Relaxed crystal structures

GaAlN2 (Cmmm), relaxed in r2SCAN:
{"group": "Cmmm", "cell": {"a": 7.52, "b": 7.69, "c": 3.142}, "sites": [["Al", "4g", 0.1767, 0, 0], ["N", "4i", 0, 0.1787, 0], ["N", "4h", 0.3107, 0, 0.5], ["Ga", "4j", 0, 0.3208, 0.5]]}

NaGaTaN3 (P63mc), relaxed in r2SCAN:
{"group": "P6_3mc", "cell": {"a": 3.14, "c": 16.656}, "sites": [["Ta", "2a", 0, 0, 0], ["N", "2b", "1/3", "2/3", 0.0653], ["Ga", "2b", "1/3", "2/3", 0.1861], ["N", "2a", 0, 0, 0.2246], ["Na", "2b", "1/3", "2/3", 0.828], ["N", "2b", "1/3", "2/3", 0.4371]]}

NaGa6Al2TaN10 (R3m), relaxed in r2SCAN:
{"group": "R3m", "cell": {"a": 3.158, "c": 78.776}, "sites": [["Ta", "3a", 0, 0, 0.0005], ["N", "3a", 0, 0, 0.6814], ["Al", "3a", 0, 0, 0.7055], ["N", "3a", 0, 0, 0.0459], ["Al", "3a", 0, 0, 0.0701], ["N", "3a", 0, 0, 0.7438], ["Ga", "3a", 0, 0, 0.7689], ["N", "3a", 0, 0, 0.1102], ["Ga", "3a", 0, 0, 0.1353], ["N", "3a", 0, 0, 0.8098], ["Ga", "3a", 0, 0, 0.8349], ["N", "3a", 0, 0, 0.1761], ["Ga", "3a", 0, 0, 0.2012], ["N", "3a", 0, 0, 0.8758], ["Ga", "3a", 0, 0, 0.9008], ["N", "3a", 0, 0, 0.242], ["Ga", "3a", 0, 0, 0.2671], ["N", "3a", 0, 0, 0.9426], ["Na", "3a", 0, 0, 0.6296], ["N", "3a", 0, 0, 0.3212]]}

Na3Ga4Nb3N10 (P3m1), relaxed in r2SCAN:
{"group": "P3m1", "cell": {"a": 3.148, "c": 27.356}, "sites": [["Nb", "1a", 0, 0, 0], ["N", "1b", "1/3", "2/3", 0.0407], ["Ga", "1b", "1/3", "2/3", 0.1128], ["N", "1a", 0, 0, 0.135], ["Ga", "1a", 0, 0, 0.2078], ["N", "1b", "1/3", "2/3", 0.23], ["Ga", "1b", "1/3", "2/3", 0.3029], ["N", "1a", 0, 0, 0.3249], ["Ga", "1a", 0, 0, 0.3978], ["N", "1b", "1/3", "2/3", 0.4223], ["Na", "1c", "2/3", "1/3", 0.4855], ["N", "1a", 0, 0, 0.5509], ["Nb", "1b", "1/3", "2/3", 0.5896], ["N", "1c", "2/3", "1/3", 0.6301], ["Na", "1a", 0, 0, 0.6909], ["N", "1b", "1/3", "2/3", 0.7563], ["Nb", "1c", "2/3", "1/3", 0.7949], ["N", "1a", 0, 0, 0.8354], ["Na", "1b", "1/3", "2/3", 0.8961], ["N", "1c", "2/3", "1/3", 0.9616]]}

NaGa2HfSiN5 (Pm), relaxed in r2SCAN:
{"group": "Pm", "cell": {"a": 5.465, "b": 3.136, "c": 13.66, "beta": 97.66}, "sites": [["Hf", "1a", 0, 0, 0], ["Hf", "1b", 0.5019, 0.5, -0.0033], ["N", "1a", 0.6939, 0, 0.0806], ["N", "1b", 0.1989, 0.5, 0.0836], ["Ga", "1a", 0.7401, 0, 0.2178], ["Ga", "1b", 0.2445, 0.5, 0.2206], ["N", "1a", 0.0945, 0, 0.2799], ["N", "1b", 0.5933, 0.5, 0.2697], ["Si", "1a", 0.1324, 0, 0.4094], ["Ga", "1b", 0.6478, 0.5, 0.4091], ["N", "1a", 0.8478, 0, 0.4585], ["N", "1b", 0.2985, 0.5, 0.4517], ["Na", "1b", 0.0371, 0.5, 0.5973], ["Na", "1a", 0.5401, 0, 0.6012], ["N", "1a", 0.9369, 0, 0.7271], ["N", "1b", 0.3934, 0.5, 0.7326], ["Si", "1a", 0.2558, 0, 0.7798], ["Ga", "1b", 0.7725, 0.5, 0.7809], ["N", "1a", 0.3023, 0, 0.9054], ["N", "1b", 0.8084, 0.5, 0.9167]]}

NaGa2Hf2N5 (P63mc), relaxed in r2SCAN:
{"group": "P6_3mc", "cell": {"a": 3.226, "c": 27.111}, "sites": [["N", "2a", 0, 0, 0], ["Hf", "2b", "1/3", "2/3", 0.0514], ["N", "2b", "1/3", "2/3", 0.5867], ["Ga", "2b", "1/3", "2/3", 0.6606], ["N", "2b", "1/3", "2/3", 0.1802], ["Ga", "2b", "1/3", "2/3", 0.2546], ["N", "2b", "1/3", "2/3", 0.7773], ["Na", "2a", 0, 0, 0.3412], ["N", "2b", "1/3", "2/3", 0.9113], ["Hf", "2b", "1/3", "2/3", 0.4461]]}

NaGa2Hf2N5 (P3m1), relaxed in r2SCAN:
{"group": "P3m1", "cell": {"a": 3.226, "c": 26.947}, "sites": [["N", "1a", 0, 0, 0], ["Hf", "1b", "1/3", "2/3", 0.0518], ["N", "1c", "2/3", "1/3", 0.0873], ["Ga", "1c", "2/3", "1/3", 0.1616], ["N", "1b", "1/3", "2/3", 0.1815], ["Ga", "1b", "1/3", "2/3", 0.2566], ["N", "1c", "2/3", "1/3", 0.2766], ["Ga", "1c", "2/3", "1/3", 0.3516], ["N", "1b", "1/3", "2/3", 0.3714], ["Ga", "1b", "1/3", "2/3", 0.4463], ["N", "1c", "2/3", "1/3", 0.4691], ["Na", "1a", 0, 0, 0.5325], ["N", "1b", "1/3", "2/3", 0.6015], ["Hf", "1c", "2/3", "1/3", 0.6365], ["N", "1a", 0, 0, 0.6907], ["Hf", "1b", "1/3", "2/3", 0.7422], ["N", "1c", "2/3", "1/3", 0.7796], ["Na", "1a", 0, 0, 0.8417], ["N", "1b", "1/3", "2/3", 0.9108], ["Hf", "1c", "2/3", "1/3", 0.9458]]}

NaGa7Hf2N10 (P3m1), relaxed in r2SCAN:
{"group": "P3m1", "cell": {"a": 3.209, "c": 26.506}, "sites": [["N", "1a", 0, 0, 0], ["Hf", "1b", "1/3", "2/3", 0.0513], ["N", "1c", "2/3", "1/3", 0.0889], ["Ga", "1c", "2/3", "1/3", 0.1631], ["N", "1b", "1/3", "2/3", 0.1853], ["Ga", "1b", "1/3", "2/3", 0.2602], ["N", "1c", "2/3", "1/3", 0.2825], ["Ga", "1c", "2/3", "1/3", 0.3574], ["N", "1b", "1/3", "2/3", 0.3796], ["Ga", "1b", "1/3", "2/3", 0.4546], ["N", "1c", "2/3", "1/3", 0.4768], ["Ga", "1c", "2/3", "1/3", 0.5517], ["N", "1b", "1/3", "2/3", 0.5739], ["Ga", "1b", "1/3", "2/3", 0.6489], ["N", "1c", "2/3", "1/3", 0.6709], ["Ga", "1c", "2/3", "1/3", 0.7458], ["N", "1b", "1/3", "2/3", 0.771], ["Na", "1a", 0, 0, 0.8326], ["N", "1b", "1/3", "2/3", 0.9087], ["Hf", "1c", "2/3", "1/3", 0.9435]]}

NaSc3Ga4Hf2N10 (R3m), relaxed in r2SCAN:
{"group": "R3m", "cell": {"a": 3.203, "c": 79.595}, "sites": [["N", "3a", 0, 0, 0], ["Hf", "3a", 0, 0, 0.6786], ["N", "3a", 0, 0, 0.3637], ["Sc", "3a", 0, 0, 0.046], ["N", "3a", 0, 0, 0.7295], ["Sc", "3a", 0, 0, 0.4118], ["N", "3a", 0, 0, 0.0954], ["Sc", "3a", 0, 0, 0.7777], ["N", "3a", 0, 0, 0.4613], ["Hf", "3a", 0, 0, 0.1453], ["N", "3a", 0, 0, 0.8244], ["Ga", "3a", 0, 0, 0.8492], ["N", "3a", 0, 0, 0.1898], ["Ga", "3a", 0, 0, 0.2149], ["N", "3a", 0, 0, 0.8889], ["Ga", "3a", 0, 0, 0.914], ["N", "3a", 0, 0, 0.588], ["Ga", "3a", 0, 0, 0.613], ["N", "3a", 0, 0, 0.9545], ["Na", "3a", 0, 0, 0.3094]]}

NaSc3Hf2N6 (P-3m1), relaxed in r2SCAN:
{"group": "P-3m1", "cell": {"a": 3.211, "c": 16.086}, "sites": [["Na", "1a", 0, 0, 0], ["N", "2d", "1/3", "2/3", 0.1094], ["Hf", "2d", "1/3", "2/3", 0.8295], ["N", "2c", 0, 0, 0.2594], ["Sc", "2d", "1/3", "2/3", 0.3391], ["N", "2d", "1/3", "2/3", 0.5804], ["Sc", "1b", 0, 0, 0.5]]}

NaSc3Ga4Zr2N10 (R3m), relaxed in r2SCAN:
{"group": "R3m", "cell": {"a": 3.217, "c": 79.654}, "sites": [["N", "3a", 0, 0, 0], ["Zr", "3a", 0, 0, 0.6788], ["N", "3a", 0, 0, 0.3642], ["Sc", "3a", 0, 0, 0.0464], ["N", "3a", 0, 0, 0.7299], ["Sc", "3a", 0, 0, 0.4121], ["N", "3a", 0, 0, 0.0957], ["Sc", "3a", 0, 0, 0.7779], ["N", "3a", 0, 0, 0.4614], ["Zr", "3a", 0, 0, 0.1456], ["N", "3a", 0, 0, 0.8249], ["Ga", "3a", 0, 0, 0.8497], ["N", "3a", 0, 0, 0.1902], ["Ga", "3a", 0, 0, 0.2152], ["N", "3a", 0, 0, 0.8892], ["Ga", "3a", 0, 0, 0.9143], ["N", "3a", 0, 0, 0.5881], ["Ga", "3a", 0, 0, 0.6132], ["N", "3a", 0, 0, 0.9546], ["Na", "3a", 0, 0, 0.3094]]}

NaSc3Ga4Hf2N10 (P3m1), relaxed in r2SCAN:
{"group": "P3m1", "cell": {"a": 3.205, "c": 26.453}, "sites": [["N", "1b", "1/3", "2/3", 0], ["Hf", "1c", "2/3", "1/3", 0.0359], ["N", "1a", 0, 0, 0.0915], ["Sc", "1b", "1/3", "2/3", 0.1383], ["N", "1c", "2/3", "1/3", 0.189], ["Sc", "1a", 0, 0, 0.2361], ["N", "1b", "1/3", "2/3", 0.287], ["Sc", "1c", "2/3", "1/3", 0.3339], ["N", "1a", 0, 0, 0.3848], ["Hf", "1b", "1/3", "2/3", 0.437], ["N", "1c", "2/3", "1/3", 0.4743], ["Ga", "1c", "2/3", "1/3", 0.5491], ["N", "1b", "1/3", "2/3", 0.5709], ["Ga", "1b", "1/3", "2/3", 0.6464], ["N", "1c", "2/3", "1/3", 0.6682], ["Ga", "1c", "2/3", "1/3", 0.7437], ["N", "1b", "1/3", "2/3", 0.7654], ["Ga", "1b", "1/3", "2/3", 0.8408], ["N", "1c", "2/3", "1/3", 0.8654], ["Na", "1a", 0, 0, 0.9294]]}
